Relaxed structures from a DFT study of gaseous ZrOBr; name: bromooxozirconium

They can include metastable forms and fragments. An ion may have rearranged or come apart. Learned potentials proposed many of the starting structures.

The neutral form of ZrOBr (1 Br, 1 O and 1 Zr atoms, doublet), relaxed in ωB97X-D3(BJ):
3
pbc="F F F"
Zr 0.044 -0.487 0.65
O 1.626 0.086 0.296
Br -1.67 0.401 -0.946

The cation of ZrOBr (1 Br, 1 O and 1 Zr atoms, charge +1, singlet), relaxed in ωB97X-D3(BJ):
3
pbc="F F F"
Zr 0.053 -0.484 0.668
O 1.548 0.146 0.229
Br -1.601 0.338 -0.896

The anion of ZrOBr (1 Br, 1 O and 1 Zr atoms, charge -1, singlet), relaxed in ωB97X-D3(BJ):
3
pbc="F F F"
Zr 0.042 -0.457 0.681
O 1.679 0.055 0.336
Br -1.722 0.402 -1.017
